Relaxed structures: Cmcm ZrSi2(010) on Pnma Ni2Ge(100)

2 cells of ZrSi2(010) on 1 of Ni2Ge(100), with [100] along [010]; the film is strained by +2.8% and −2.2% in the plane and −0.2% along its normal. The learned potential PET-MAD placed the film on the substrate, for up to three pairs of terminations. DFT then relaxed up to 6 Å on each side of the interface, with the rest of the substrate held and the rest of the film rigid, and the same atoms of each slab alone.

The interface (10 Ge, 20 Ni, 16 Si and 8 Zr atoms), relaxed in r2SCAN+rVV10:
54
Lattice="3.7867 0 0 0 7.1651 0 0 0 40.32" pbc="T T F"
Ni 0.948 4.961 7.289
Ge 2.842 6.236 7.746
Ge 0.951 2.664 7.757
Ni 0.949 0.337 7.965
Ni 2.843 3.946 8.496
Ni 2.842 1.528 9.078
Ni 0.951 5.56 9.625
Ni 0.948 3.068 10.162
Ge 0.949 0.721 10.331
Ge 2.842 4.358 10.77
Ni 2.843 6.694 10.994
Ni 2.839 2.033 11.621
Ni 0.948 5.095 12.095
Ni 0.947 0.43 12.702
Ge 0.947 2.772 12.897
Ge 2.84 6.354 13.297
Ni 2.84 4.013 13.491
Ni 2.84 1.496 14.127
Ni 0.947 5.634 14.616
Ni 0.947 3.123 15.241
Ge 0.947 0.788 15.393
Ge 2.841 4.356 15.843
Ni 2.84 6.696 16.002
Ni 2.841 2.056 16.631
Ni 0.947 4.982 17.226
Ni 0.948 0.378 17.673
Ge 0.948 2.716 18.032
Ge 2.841 6.271 18.299
Ni 2.841 4.006 18.959
Ni 2.841 1.364 19.08
Zr 0.948 6.212 20.413
Zr 0.948 2.65 20.764
Si 2.841 4.436 21.216
Si 2.841 0.859 21.28
Si 2.841 6.211 22.761
Si 2.841 2.657 22.859
Zr 0.948 0.832 23.618
Zr 0.948 4.46 23.631
Si 2.842 0.851 25.745
Si 2.842 4.433 25.745
Si 0.946 2.643 25.773
Si 0.946 6.226 25.773
Zr 2.84 2.643 27.897
Zr 2.84 6.226 27.897
Si 0.948 0.852 28.671
Si 0.948 4.434 28.671
Si 0.945 2.645 30.258
Si 0.945 6.228 30.258
Zr 2.839 0.852 30.961
Zr 2.839 4.435 30.961
Si 0.944 0.849 33.121
Si 2.844 2.647 33.15
Si 0.944 4.431 33.121
Si 2.844 6.23 33.15

The strained slab of Cmcm ZrSi2(010) alone (16 Si and 8 Zr atoms), relaxed in r2SCAN+rVV10:
24
Lattice="3.7867 0 0 0 7.1651 0 0 0 25.6" pbc="T T F"
Zr 0.947 2.645 6.578
Zr 0.947 6.228 6.577
Si 2.84 0.854 6.849
Si 2.84 4.436 6.853
Si 2.841 2.643 8.596
Si 2.841 6.227 8.595
Zr 0.948 0.853 9.482
Zr 0.948 4.435 9.482
Si 2.843 0.852 11.6
Si 0.947 2.644 11.627
Si 2.843 4.434 11.6
Si 0.947 6.226 11.627
Zr 2.841 2.644 13.751
Zr 2.841 6.226 13.751
Si 0.948 0.853 14.526
Si 0.948 4.435 14.526
Si 0.946 2.646 16.113
Si 0.946 6.229 16.113
Zr 2.84 0.853 16.816
Zr 2.84 4.436 16.816
Si 0.945 0.85 18.976
Si 2.844 2.648 19.005
Si 0.945 4.432 18.976
Si 2.844 6.23 19.005

The interface (10 Ge, 20 Ni, 16 Si and 8 Zr atoms), relaxed in r2SCAN+rVV10:
54
Lattice="3.7867 0 0 0 7.1651 0 0 0 40.32" pbc="T T F"
Ni 0.948 4.961 7.061
Ge 0.951 2.664 7.529
Ge 2.842 6.236 7.518
Ni 0.949 0.337 7.737
Ni 2.843 3.946 8.268
Ni 2.842 1.528 8.85
Ni 0.951 5.56 9.397
Ni 0.948 3.068 9.934
Ge 0.949 0.721 10.103
Ge 2.842 4.358 10.542
Ni 2.843 6.694 10.766
Ni 2.839 2.033 11.393
Ni 0.948 5.095 11.867
Ni 0.947 0.43 12.475
Ge 0.947 2.772 12.669
Ge 2.84 6.354 13.069
Ni 2.84 4.013 13.263
Ni 2.841 1.475 13.936
Ni 0.948 5.632 14.418
Ni 0.95 3.091 14.965
Ge 0.948 0.789 15.222
Ge 2.843 4.323 15.591
Ni 2.842 6.676 15.829
Ni 2.844 2.102 16.48
Ni 0.95 4.785 16.985
Ni 0.95 0.235 17.46
Ge 0.951 2.55 18.049
Ge 2.844 6.094 18.106
Ni 2.845 3.909 18.744
Ni 2.844 1.132 18.843
Si 0.952 0.72 20.094
Si 0.952 4.244 20.114
Zr 2.845 6.079 21.04
Zr 2.845 2.5 21.203
Si 0.952 2.484 23.248
Si 0.953 6.067 23.197
Si 2.846 0.686 23.263
Si 2.846 4.288 23.261
Zr 0.952 0.694 25.416
Zr 0.952 4.276 25.416
Si 2.846 2.485 26.19
Si 2.846 6.068 26.19
Si 2.848 0.694 27.755
Si 2.848 4.276 27.755
Zr 0.954 2.486 28.533
Zr 0.954 6.068 28.533
Si 0.954 0.693 30.702
Si 2.848 2.486 30.66
Si 0.954 4.276 30.702
Si 2.848 6.069 30.66
Zr 2.846 0.693 32.789
Zr 2.846 4.276 32.789
Si 0.953 2.484 33.36
Si 0.953 6.066 33.36

The strained slab of Cmcm ZrSi2(010) alone (16 Si and 8 Zr atoms), relaxed in r2SCAN+rVV10:
24
Lattice="3.7867 0 0 0 7.1651 0 0 0 25.92" pbc="T T F"
Si 0.958 0.639 6.65
Si 0.958 4.221 6.65
Zr 2.851 2.43 7.128
Zr 2.851 6.013 7.128
Si 0.958 2.43 9.229
Si 0.958 6.013 9.229
Si 2.851 0.639 9.276
Si 2.851 4.221 9.276
Zr 0.958 0.639 11.402
Zr 0.958 4.221 11.402
Si 2.852 2.43 12.177
Si 2.852 6.013 12.177
Si 2.853 0.639 13.741
Si 2.853 4.222 13.741
Zr 0.959 2.431 14.519
Zr 0.959 6.013 14.519
Si 2.854 2.432 16.646
Si 2.854 6.014 16.646
Si 0.959 0.638 16.689
Si 0.959 4.221 16.689
Zr 2.851 0.638 18.775
Zr 2.851 4.221 18.775
Si 0.958 2.429 19.346
Si 0.958 6.011 19.346

The interface (10 Ge, 20 Ni, 16 Si and 8 Zr atoms), relaxed in r2SCAN+rVV10:
54
Lattice="3.7867 0 0 0 7.1651 0 0 0 40.32" pbc="T T F"
Ni 0.948 4.961 7.283
Ge 2.842 6.236 7.74
Ge 0.951 2.664 7.751
Ni 0.949 0.337 7.959
Ni 2.843 3.946 8.49
Ni 2.842 1.528 9.072
Ni 0.951 5.56 9.619
Ni 0.948 3.068 10.156
Ge 0.949 0.721 10.325
Ge 2.842 4.358 10.764
Ni 2.843 6.694 10.988
Ni 2.839 2.033 11.615
Ni 0.948 5.095 12.088
Ni 0.947 0.43 12.696
Ge 0.947 2.772 12.891
Ge 2.84 6.354 13.291
Ni 2.84 4.013 13.485
Ni 2.841 1.519 14.17
Ni 0.947 5.588 14.595
Ni 0.949 3.087 15.29
Ge 0.948 0.779 15.392
Ge 2.842 4.317 15.797
Ni 2.842 6.7 15.893
Ni 2.842 2.022 16.78
Ni 0.949 4.954 17.154
Ni 0.948 0.382 17.707
Ge 0.948 2.745 18.069
Ge 2.841 6.146 18.128
Ni 2.842 1.024 19.305
Ni 2.83 4.079 19.258
Si 0.947 0.805 20.64
Si 2.84 6.125 20.644
Si 0.941 4.266 20.691
Si 2.839 2.553 20.936
Zr 0.947 6.144 22.769
Zr 0.946 2.569 22.94
Si 2.84 0.754 23.644
Si 2.84 4.373 23.652
Si 2.84 2.563 25.205
Si 2.84 6.145 25.205
Zr 0.946 0.772 25.983
Zr 0.946 4.354 25.983
Si 2.84 0.77 28.106
Si 0.944 2.562 28.134
Si 2.84 4.353 28.106
Si 0.944 6.145 28.134
Zr 2.838 2.562 30.233
Zr 2.838 6.145 30.233
Si 0.944 0.771 31.129
Si 0.944 4.354 31.129
Si 0.941 2.565 32.843
Si 0.941 6.147 32.843
Zr 2.832 0.774 33.137
Zr 2.832 4.356 33.137

The strained slab of Cmcm ZrSi2(010) alone (16 Si and 8 Zr atoms), relaxed in r2SCAN+rVV10:
24
Lattice="3.7867 0 0 0 7.1651 0 0 0 25.6" pbc="T T F"
Si 0.954 0.798 6.535
Si 0.954 4.381 6.535
Si 2.847 2.589 6.619
Si 2.847 6.172 6.619
Zr 0.953 2.589 8.852
Zr 0.953 6.171 8.852
Si 2.846 0.798 9.465
Si 2.846 4.38 9.465
Si 2.847 2.588 11.074
Si 2.847 6.171 11.074
Zr 0.953 0.797 11.852
Zr 0.953 4.38 11.852
Si 2.847 0.796 13.975
Si 0.951 2.588 14.002
Si 2.847 4.378 13.975
Si 0.951 6.17 14.002
Zr 2.845 2.588 16.101
Zr 2.845 6.17 16.101
Si 0.951 0.797 16.997
Si 0.951 4.379 16.997
Si 0.948 2.59 18.711
Si 0.948 6.173 18.711
Zr 2.839 0.799 19.005
Zr 2.839 4.382 19.005
